Relaxed surfaces of MgAlIr2 (P4/mmm)

Miller indices refer to the conventional cell with roughly a = 3.0 Å, c = 6.1 Å. A slab's termination, or an adsorbate's site, needn't be the most stable one. Unless it was free, the lattice is the bulk crystal's, which may come from another functional.

A (001) slab (3 Al, 6 Ir and 3 Mg atoms), relaxed in r2SCAN with the first 6 atoms held:
12
Lattice="3.0208 0 0 0 3.0208 0 0 0 31.1198" pbc="T T F"
Mg 0 0 11.678
Ir 1.51 1.51 13.301
Al 0 0 14.749
Ir 1.51 1.51 16.197
Mg 0 0 17.819
Ir 1.51 1.51 19.442
Ir 1.51 1.51 7.268
Al 0 0 8.614
Ir 1.51 1.51 10.088
Al 0 0 20.888
Ir 1.51 1.51 22.372
Mg 0 0 23.907

A (102) slab (7 Al, 14 Ir and 7 Mg atoms), relaxed in r2SCAN:
28
Lattice="3.0208 0 0 0 8.6145 0 0 0 27.3625" pbc="T T F"
Mg 0 4.359 7.03
Ir 1.51 2.064 7.243
Al 0 0.058 7.284
Ir 1.51 6.634 7.352
Ir 1.51 0.074 9.405
Mg 0 2.283 9.383
Ir 1.51 4.487 9.368
Al 0 6.592 9.395
Al 0 4.442 11.481
Ir 1.51 6.529 11.466
Mg 0 0.135 11.577
Ir 1.51 2.353 11.585
Ir 1.51 4.417 13.587
Al 0 2.329 13.681
Mg 0 6.636 13.681
Ir 1.51 0.241 13.776
Ir 1.51 2.305 15.777
Mg 0 4.523 15.785
Al 0 0.216 15.882
Ir 1.51 6.744 15.896
Ir 1.51 0.171 17.994
Mg 0 2.375 17.98
Ir 1.51 4.584 17.957
Al 0 6.681 17.967
Ir 1.51 6.638 20.01
Ir 1.51 2.594 20.119
Al 0 4.6 20.079
Mg 0 0.299 20.332

A (110) slab (7 Al, 14 Ir and 7 Mg atoms), relaxed in r2SCAN:
28
Lattice="4.272 0 0 0 6.1408 0 0 0 27.136" pbc="T T F"
Mg 2.136 0 6.965
Ir 0 1.663 7.247
Al 2.136 3.07 7.186
Ir 0 4.478 7.247
Mg 0 0 9.291
Ir 2.136 1.601 9.305
Al 0 3.07 9.341
Ir 2.136 4.54 9.305
Mg 2.136 0 11.442
Ir 0 1.617 11.439
Al 2.136 3.07 11.422
Ir 0 4.524 11.439
Mg 0 0 13.568
Ir 2.136 1.626 13.568
Al 0 3.07 13.568
Ir 2.136 4.514 13.568
Mg 2.136 0 15.694
Ir 0 1.617 15.697
Al 2.136 3.07 15.714
Ir 0 4.524 15.697
Mg 0 0 17.845
Ir 2.136 1.601 17.831
Al 0 3.07 17.795
Ir 2.136 4.54 17.831
Ir 0 1.663 19.889
Al 2.136 3.07 19.95
Ir 0 4.478 19.889
Mg 2.136 0 20.171

A (103) slab (14 Al, 28 Ir and 14 Mg atoms), relaxed in r2SCAN:
56
Lattice="3.0208 0 0 0 21.8938 0 0 0 26.1817" pbc="T T F"
Mg 0 0.217 7.113
Ir 1.51 2.306 7.703
Ir 1.51 13.08 7.903
Al 0 4.304 8.058
Al 0 15.076 8.142
Ir 1.51 17.04 8.439
Ir 1.51 6.269 8.451
Mg 0 8.543 8.689
Mg 0 19.331 8.696
Ir 1.51 21.538 9.252
Ir 1.51 10.705 9.357
Al 0 1.756 9.667
Al 0 12.715 9.868
Ir 1.51 3.829 10.119
Ir 1.51 14.75 10.223
Mg 0 5.986 10.586
Mg 0 16.914 10.604
Ir 1.51 8.145 10.988
Ir 1.51 19.076 10.996
Al 0 21.124 11.32
Al 0 10.18 11.354
Ir 1.51 1.297 11.682
Ir 1.51 12.238 11.842
Mg 0 3.467 12.22
Mg 0 14.399 12.352
Ir 1.51 5.618 12.767
Ir 1.51 16.556 12.788
Al 0 7.668 13.091
Al 0 18.615 13.091
Ir 1.51 9.717 13.414
Ir 1.51 20.674 13.393
Mg 0 0.937 13.83
Mg 0 11.868 13.961
Ir 1.51 3.098 14.34
Ir 1.51 14.039 14.499
Al 0 5.156 14.827
Al 0 16.105 14.862
Ir 1.51 7.191 15.194
Ir 1.51 18.153 15.186
Mg 0 9.35 15.596
Mg 0 20.315 15.578
Ir 1.51 0.586 15.958
Ir 1.51 11.507 16.063
Al 0 2.621 16.314
Al 0 13.58 16.515
Ir 1.51 4.63 16.825
Ir 1.51 15.691 16.93
Mg 0 6.793 17.493
Mg 0 17.899 17.486
Ir 1.51 9.066 17.73
Ir 1.51 20.189 17.742
Al 0 0.26 18.04
Al 0 11.032 18.123
Ir 1.51 2.255 18.279
Ir 1.51 13.029 18.479
Mg 0 15.119 19.069
